Relaxed surfaces of AlZnAsSe (Pmn21)

Miller indices refer to the conventional cell with roughly a = 4.0 Å, b = 8.0 Å, c = 5.7 Å. A slab's termination, or an adsorbate's site, needn't be the most stable one. Unless it was free, the lattice is the bulk crystal's, which may come from another functional.

A (010) slab (4 Al, 4 As, 4 Se and 4 Zn atoms), relaxed in r2SCAN:
16
Lattice="4.0092 0 0 0 5.6763 0 0 0 27.9778" pbc="T T F"
Se 0 1.321 6.862
Zn 2.005 2.532 7.495
Al 0 0.082 8.948
As 2.005 4.371 9.006
As 0 1.511 10.955
Al 2.005 2.911 10.976
Zn 0 0.049 12.876
Se 2.005 4.252 13.014
Se 0 1.414 14.964
Zn 2.005 2.887 15.102
Al 0 0.073 17.001
As 2.005 4.349 17.023
As 0 1.533 18.972
Al 2.005 2.92 19.03
Zn 0 5.37 20.483
Se 2.005 4.159 21.116
